Relaxed crystal structures

ReBr4 (Cmmm), relaxed in r2SCAN+rVV10:
{"group": "Cmmm", "cell": {"a": 9.142, "b": 8.45, "c": 3.634}, "sites": [["Re", "2a", 0, 0, 0], ["Br", "4h", 0.1951, 0, 0.5], ["Br", "4i", 0, 0.2902, 0]]}

Au2ReBr6 (C2/m), relaxed in r2SCAN+rVV10:
{"group": "C2/m", "cell": {"a": 6.479, "b": 11.255, "c": 7.149, "beta": 88.71}, "sites": [["Re", "2a", 0, 0, 0], ["Au", "4h", 0, 0.1507, 0.5], ["Br", "8j", 0.1733, 0.1589, 0.1961], ["Br", "4i", 0.6904, 0, 0.2063]]}

Ag2ReCl6 (R-3), relaxed in HSE06+D3:
{"group": "R-3", "cell": {"a": 6.51, "c": 16.589}, "sites": [["Ag", "6c", 0, 0, 0.2545], ["Re", "3a", 0, 0, 0], ["Cl", "18f", 0.0507, 0.3169, 0.0816]]}

Ag2ReI2Cl4 (I4/mmm), relaxed in r2SCAN+rVV10:
{"group": "I4/mmm", "cell": {"a": 4.781, "c": 21.304}, "sites": [["Re", "2a", 0, 0, 0], ["Cl", "4c", 0, 0.5, 0], ["Cl", "4e", 0, 0, 0.108], ["Ag", "4d", 0, 0.5, 0.25], ["I", "4e", 0, 0, 0.3255]]}
